Relaxed structures from a DFT study of BuSH adsorbed on β-Si3N4(0001) with 6.0 NH2 and 6.0 NH per nm²

They can include metastable forms and reference structures, such as a clean host or a free molecule. Learned potentials proposed many of the starting structures, and made any amorphous part.

A slab (C4H55N69SSi45), relaxed in r2SCAN+rVV10 with the first 60 atoms held:
174
Lattice="13.1581 0 0 -6.5791 11.3953 0 0 0 30" pbc="T T F"
H 10.907 0.976 5
H 6.859 1.361 5
H 1.971 1.461 5
H 4.328 4.775 5
H 0.28 5.159 5
H 8.55 5.26 5
H -2.251 8.573 5
H 6.859 8.957 5
H 1.971 9.058 5
H 4.546 1.866 5.36
H -0.657 2.727 5.36
H 9.268 3.005 5.359
H -2.033 5.664 5.36
H 5.922 6.525 5.36
H 2.689 6.803 5.359
H 4.546 9.463 5.36
H -0.657 10.323 5.36
H -3.89 10.602 5.359
N 8.772 0 6.197
Si 10.487 0.212 6.197
Si 7.731 1.379 6.197
Si 1.52 2.207 6.197
N -0.203 2.392 6.197
N 4.609 2.426 6.197
N 8.752 2.779 6.197
N 2.193 3.798 6.197
Si 3.908 4.011 6.197
Si 1.152 5.177 6.197
Si 8.099 6.006 6.197
N -1.97 6.225 6.197
N 6.376 6.191 6.197
N 2.173 6.577 6.197
N -4.386 7.597 6.197
Si -2.672 7.809 6.197
Si 7.731 8.975 6.197
Si 1.52 9.804 6.197
N -0.203 9.989 6.197
N 4.609 10.023 6.197
N -4.406 10.375 6.197
N 4.386 0 7.649
N 10.985 1.02 7.649
N 1.97 1.372 7.649
N 6.782 1.406 7.649
Si 5.059 1.591 7.649
Si -1.152 2.42 7.649
Si 9.251 3.586 7.649
N -2.193 3.799 7.649
N 4.406 4.818 7.649
N 0.203 5.205 7.649
N 8.549 5.171 7.649
Si -1.52 5.389 7.649
Si 5.427 6.218 7.649
Si 2.672 7.384 7.649
N 4.386 7.597 7.649
N -2.173 8.617 7.649
N 1.97 8.969 7.649
N 6.782 9.003 7.649
Si 5.059 9.188 7.649
Si -1.152 10.017 7.649
Si -3.908 11.183 7.649
N 8.772 0 9.132
Si 10.493 0.2 9.101
Si 7.737 1.39 9.102
Si 1.506 2.208 9.103
N -0.219 2.391 9.095
N 4.617 2.413 9.095
N 8.76 2.792 9.095
N 2.193 3.798 9.13
Si 3.914 3.998 9.103
Si 1.159 5.189 9.102
Si 8.085 6.006 9.102
N -1.963 6.211 9.095
N 6.36 6.189 9.095
N 2.18 6.591 9.095
N -4.386 7.597 9.132
Si -2.665 7.797 9.102
Si 7.738 8.987 9.102
Si 1.506 9.804 9.102
N -0.219 9.989 9.095
N 4.617 10.01 9.095
N -4.399 10.389 9.095
N 4.386 0.001 10.649
N 10.99 1.002 10.556
N 1.952 1.376 10.557
N 6.795 1.421 10.557
Si 5.074 1.588 10.558
Si -1.163 2.408 10.557
Si 9.246 3.602 10.557
N 4.41 4.8 10.557
N 0.215 5.219 10.555
N 8.531 5.174 10.557
Si -1.504 5.386 10.556
Si 5.415 6.204 10.557
Si 2.667 7.399 10.556
N 4.386 7.595 10.648
N -2.169 8.6 10.556
N 1.953 8.973 10.557
N 6.795 9.016 10.556
Si 5.075 9.181 10.555
Si -1.164 10.005 10.556
Si -3.912 11.199 10.556
N -2.193 3.798 10.652
N -0.159 2.418 11.94
N 4.561 2.453 11.941
N 8.754 2.723 11.941
N 6.421 6.217 11.94
N -2.021 6.253 11.935
N 2.173 6.524 11.938
N -0.157 10.015 11.938
N 4.56 10.044 11.936
N -4.405 10.322 11.937
Si 10.477 0.222 12.014
Si 7.722 1.361 12.02
Si 1.538 2.208 12.022
Si 3.894 4.025 12.021
Si 1.142 5.162 12.02
Si 8.116 6.01 12.017
Si -2.683 7.826 12.019
Si 7.722 8.961 12.02
Si 1.537 9.804 12.02
N 8.772 -0.001 12.186
N 2.19 3.799 12.18
N -4.387 7.599 12.184
H 4.143 1.822 12.624
H 9.514 2.678 12.618
H -0.492 3.107 12.614
H -2.431 5.62 12.621
H 2.929 6.478 12.621
H 6.08 6.892 12.623
H 4.142 9.412 12.618
H -3.653 10.284 12.624
H -0.498 10.693 12.62
N 10.932 1.11 13.431
N 6.721 1.286 13.425
N 2.097 1.378 13.431
N 4.328 4.928 13.43
N 0.136 5.099 13.421
N 8.676 5.175 13.428
N -2.241 8.725 13.428
N 6.721 8.892 13.428
N 2.098 8.974 13.429
H 1.777 0.428 13.555
H 11.924 1.272 13.553
H 6.049 2.027 13.57
H 8.34 4.23 13.553
H 5.306 5.128 13.578
H -0.523 5.854 13.55
H 1.788 8.022 13.564
H -1.262 8.928 13.564
H 6.054 9.639 13.558
H 10.526 0.726 14.275
H 7.2 1.042 14.28
H 1.982 1.909 14.284
H 3.876 4.62 14.279
H 0.61 4.866 14.284
H 8.583 5.709 14.281
H -2.679 8.409 14.282
H 7.222 8.693 14.283
H 2.032 9.509 14.283
H -1.794 3.374 14.797
H 8.985 2.656 15.048
C -1.7 3.464 15.882
C 9.039 2.776 16.135
H -1.883 4.509 16.138
S 0.044 3.059 16.216
H 8.757 3.814 16.343
H 10.762 1.5 16.382
H 7.03 2.021 16.491
H 8.292 0.787 16.569
C 10.478 2.538 16.582
C 8.057 1.828 16.808
H -0.01 3.18 17.554
H 10.555 2.669 17.668
H 8.093 1.927 17.896

A slab (C4H55N69SSi45), relaxed in r2SCAN+rVV10 with the first 60 atoms held:
174
Lattice="13.1581 0 0 -6.5791 11.3953 0 0 0 30" pbc="T T F"
H 10.907 0.976 5
H 6.859 1.361 5
H 1.971 1.461 5
H 4.328 4.775 5
H 0.28 5.159 5
H 8.55 5.26 5
H -2.251 8.573 5
H 6.859 8.957 5
H 1.971 9.058 5
H 4.546 1.866 5.36
H -0.657 2.727 5.36
H 9.268 3.005 5.359
H -2.033 5.664 5.36
H 5.922 6.525 5.36
H 2.689 6.803 5.359
H 4.546 9.463 5.36
H -0.657 10.323 5.36
H -3.89 10.602 5.359
N 8.772 0 6.197
Si 10.487 0.212 6.197
Si 7.731 1.379 6.197
Si 1.52 2.207 6.197
N -0.203 2.392 6.197
N 4.609 2.426 6.197
N 8.752 2.779 6.197
N 2.193 3.798 6.197
Si 3.908 4.011 6.197
Si 1.152 5.177 6.197
Si 8.099 6.006 6.197
N -1.97 6.225 6.197
N 6.376 6.191 6.197
N 2.173 6.577 6.197
N -4.386 7.597 6.197
Si -2.672 7.809 6.197
Si 7.731 8.975 6.197
Si 1.52 9.804 6.197
N -0.203 9.989 6.197
N 4.609 10.023 6.197
N -4.406 10.375 6.197
N 4.386 0 7.649
N 10.985 1.02 7.649
N 1.97 1.372 7.649
N 6.782 1.406 7.649
Si 5.059 1.591 7.649
Si -1.152 2.42 7.649
Si 9.251 3.586 7.649
N -2.193 3.799 7.649
N 4.406 4.818 7.649
N 0.203 5.205 7.649
N 8.549 5.171 7.649
Si -1.52 5.389 7.649
Si 5.427 6.218 7.649
Si 2.672 7.384 7.649
N 4.386 7.597 7.649
N -2.173 8.617 7.649
N 1.97 8.969 7.649
N 6.782 9.003 7.649
Si 5.059 9.188 7.649
Si -1.152 10.017 7.649
Si -3.908 11.183 7.649
N 8.772 0.001 9.132
Si 10.493 0.2 9.102
Si 7.738 1.391 9.102
Si 1.506 2.208 9.102
N -0.219 2.391 9.094
N 4.617 2.413 9.095
N 8.759 2.792 9.095
N 2.193 3.798 9.131
Si 3.914 3.999 9.103
Si 1.159 5.189 9.103
Si 8.084 6.007 9.102
N -1.961 6.212 9.095
N 6.36 6.19 9.095
N 2.181 6.591 9.095
N -4.386 7.597 9.132
Si -2.665 7.797 9.101
Si 7.738 8.987 9.102
Si 1.506 9.805 9.102
N -0.219 9.99 9.095
N 4.617 10.01 9.095
N -4.398 10.389 9.095
N 10.99 1.003 10.556
N 1.951 1.375 10.557
N 6.795 1.422 10.557
Si 5.075 1.589 10.557
Si -1.165 2.41 10.554
Si 9.246 3.603 10.555
N -2.194 3.8 10.645
N 4.412 4.798 10.558
N 0.216 5.218 10.557
N 8.532 5.176 10.556
Si -1.502 5.386 10.556
Si 5.415 6.205 10.557
Si 2.666 7.4 10.557
N 4.385 7.596 10.65
N -2.167 8.6 10.556
N 1.952 8.974 10.557
N 6.795 9.017 10.557
Si 5.075 9.183 10.557
Si -1.163 10.006 10.556
Si -3.911 11.198 10.555
N 4.386 0.001 10.651
N -0.162 2.429 11.935
N 4.557 2.452 11.941
N 8.756 2.726 11.937
N 6.426 6.222 11.935
N -2.013 6.251 11.939
N 2.17 6.525 11.94
N -0.157 10.02 11.938
N 4.562 10.049 11.939
N -4.398 10.317 11.936
Si 10.478 0.227 12.02
Si 7.727 1.364 12.017
Si 1.531 2.211 12.017
Si 3.894 4.029 12.026
Si 1.142 5.162 12.024
Si 8.119 6.008 12.019
Si -2.679 7.822 12.017
Si 7.725 8.958 12.019
Si 1.538 9.806 12.021
N 8.773 0 12.185
N 2.191 3.798 12.185
N -4.383 7.597 12.185
H 4.13 1.814 12.612
H 9.514 2.68 12.618
H -0.498 3.112 12.614
H -2.424 5.618 12.624
H 2.93 6.479 12.618
H 6.083 6.895 12.62
H 4.146 9.416 12.622
H -3.64 10.268 12.616
H -0.496 10.699 12.619
N 10.918 1.131 13.427
N 6.722 1.306 13.425
N 2.06 1.36 13.43
N 4.34 4.938 13.418
N 0.148 5.083 13.434
N 8.679 5.175 13.427
N -2.235 8.725 13.425
N 6.726 8.893 13.428
N 2.095 8.975 13.43
H 1.748 0.399 13.488
H 6.074 2.072 13.545
H 11.896 1.346 13.556
H 8.367 4.224 13.56
H 5.313 5.16 13.565
H -0.512 5.829 13.595
H 1.789 8.022 13.566
H -1.25 8.918 13.551
H 6.058 9.638 13.562
H 10.493 0.806 14.284
H 7.222 1.109 14.282
H 1.833 1.859 14.283
H 3.853 4.745 14.282
H 0.638 4.822 14.279
H 8.612 5.71 14.282
H -2.652 8.384 14.28
H 7.22 8.677 14.283
H 2.039 9.511 14.284
H 4.161 2.174 14.9
H -1.736 11.136 15.052
C 4.047 2.21 15.985
H 2.748 0.512 16.121
C -1.802 11.194 16.143
S 2.721 3.437 16.233
H 4.975 2.598 16.41
H -1.364 9.081 16.419
H -3.087 9.47 16.377
H 5.758 0.137 16.498
C 3.716 0.828 16.521
C -2.11 9.82 16.72
H 3.607 0.873 17.611
H 2.686 3.385 17.575
H -2.135 9.844 17.812

A slab (C4H55N69SSi45), relaxed in r2SCAN+rVV10 with the first 60 atoms held:
174
Lattice="13.1581 0 0 -6.5791 11.3953 0 0 0 30" pbc="T T F"
H 10.907 0.976 5
H 6.859 1.361 5
H 1.971 1.461 5
H 4.328 4.775 5
H 0.28 5.159 5
H 8.55 5.26 5
H -2.251 8.573 5
H 6.859 8.957 5
H 1.971 9.058 5
H 4.546 1.866 5.36
H -0.657 2.727 5.36
H 9.268 3.005 5.359
H -2.033 5.664 5.36
H 5.922 6.525 5.36
H 2.689 6.803 5.359
H 4.546 9.463 5.36
H -0.657 10.323 5.36
H -3.89 10.602 5.359
N 8.772 0 6.197
Si 10.487 0.212 6.197
Si 7.731 1.379 6.197
Si 1.52 2.207 6.197
N -0.203 2.392 6.197
N 4.609 2.426 6.197
N 8.752 2.779 6.197
N 2.193 3.798 6.197
Si 3.908 4.011 6.197
Si 1.152 5.177 6.197
Si 8.099 6.006 6.197
N -1.97 6.225 6.197
N 6.376 6.191 6.197
N 2.173 6.577 6.197
N -4.386 7.597 6.197
Si -2.672 7.809 6.197
Si 7.731 8.975 6.197
Si 1.52 9.804 6.197
N -0.203 9.989 6.197
N 4.609 10.023 6.197
N -4.406 10.375 6.197
N 4.386 0 7.649
N 10.985 1.02 7.649
N 1.97 1.372 7.649
N 6.782 1.406 7.649
Si 5.059 1.591 7.649
Si -1.152 2.42 7.649
Si 9.251 3.586 7.649
N -2.193 3.799 7.649
N 4.406 4.818 7.649
N 0.203 5.205 7.649
N 8.549 5.171 7.649
Si -1.52 5.389 7.649
Si 5.427 6.218 7.649
Si 2.672 7.384 7.649
N 4.386 7.597 7.649
N -2.173 8.617 7.649
N 1.97 8.969 7.649
N 6.782 9.003 7.649
Si 5.059 9.188 7.649
Si -1.152 10.017 7.649
Si -3.908 11.183 7.649
N 8.773 0 9.13
Si 10.493 0.2 9.102
Si 7.738 1.39 9.101
Si 1.506 2.207 9.103
N -0.219 2.391 9.094
N 4.616 2.412 9.096
N 8.759 2.792 9.094
N 2.192 3.797 9.132
Si 3.913 3.999 9.103
Si 1.159 5.189 9.103
Si 8.084 6.007 9.102
N -1.962 6.212 9.094
N 6.359 6.19 9.095
N 2.182 6.59 9.095
N -4.386 7.598 9.131
Si -2.665 7.797 9.101
Si 7.738 8.987 9.102
Si 1.507 9.805 9.101
N -0.219 9.988 9.095
N 4.618 10.01 9.095
N -4.397 10.389 9.095
N 10.991 1.004 10.555
N 1.952 1.373 10.56
N 6.795 1.418 10.555
Si 5.076 1.586 10.558
Si -1.167 2.412 10.553
Si 9.244 3.604 10.554
N -2.196 3.801 10.643
N 4.409 4.8 10.558
N 0.215 5.221 10.557
N 8.53 5.176 10.556
Si -1.505 5.386 10.555
Si 5.415 6.205 10.557
Si 2.668 7.4 10.556
N 4.387 7.597 10.649
N -2.167 8.598 10.557
N 1.954 8.973 10.554
N 6.796 9.019 10.557
Si 5.076 9.185 10.557
Si -1.16 10.002 10.558
Si -3.909 11.195 10.557
N -2.19 11.393 10.654
N -0.163 2.434 11.934
N 4.56 2.452 11.938
N 8.753 2.728 11.935
N -2.019 6.248 11.939
N 6.42 6.217 11.939
N 2.175 6.525 11.939
N -0.153 10.012 11.942
N 4.566 10.052 11.938
N -4.396 10.317 11.941
Si 10.479 0.229 12.018
Si 7.726 1.365 12.016
Si 1.53 2.215 12.014
Si 3.896 4.026 12.025
Si 1.143 5.165 12.021
Si 8.113 6.005 12.021
Si -2.685 7.819 12.016
Si 7.723 8.958 12.021
Si 1.545 9.805 12.019
N 8.774 0.001 12.179
N 2.19 3.8 12.182
N 8.77 7.595 12.182
H 4.19 1.823 12.646
H 9.506 2.688 12.622
H -0.501 3.118 12.611
H -2.439 5.614 12.619
H 2.931 6.479 12.622
H 6.075 6.885 12.627
H 4.15 9.419 12.619
H -3.628 10.248 12.611
H -0.484 10.703 12.615
N 10.915 1.133 13.425
N 6.736 1.288 13.428
N 2.032 1.369 13.449
N 4.335 4.927 13.432
N 0.145 5.095 13.43
N 8.675 5.175 13.429
N -2.241 8.727 13.42
N 6.724 8.893 13.428
N 2.119 8.977 13.421
H 1.771 0.389 13.459
H -1.257 8.921 13.535
H 11.893 1.345 13.559
H 6.098 2.047 13.622
H 8.354 4.228 13.569
H 5.319 5.112 13.566
H -0.526 5.838 13.563
H 1.812 8.028 13.577
H 6.056 9.638 13.564
H 10.48 0.821 14.282
H 7.249 1.047 14.266
H 1.67 1.82 14.282
H 3.918 4.582 14.286
H 0.645 4.891 14.285
H 8.609 5.713 14.282
H -2.652 8.393 14.281
H 7.214 8.673 14.284
H 2.113 9.517 14.274
H -1.669 11.336 14.763
H 3.629 1.988 14.988
H -0.026 9.544 15.218
C 4.76 0.097 15.832
S 4.407 1.873 16.084
H -2.681 10.903 16.152
H 6.827 0.365 16.346
C -0.164 9.649 16.3
H -0.978 8.967 16.572
C -0.576 11.085 16.604
H 1.944 9.9 16.746
H 1.409 8.218 16.758
C 1.116 9.238 17.015
H -0.742 11.208 17.68
H 0.998 9.29 18.099
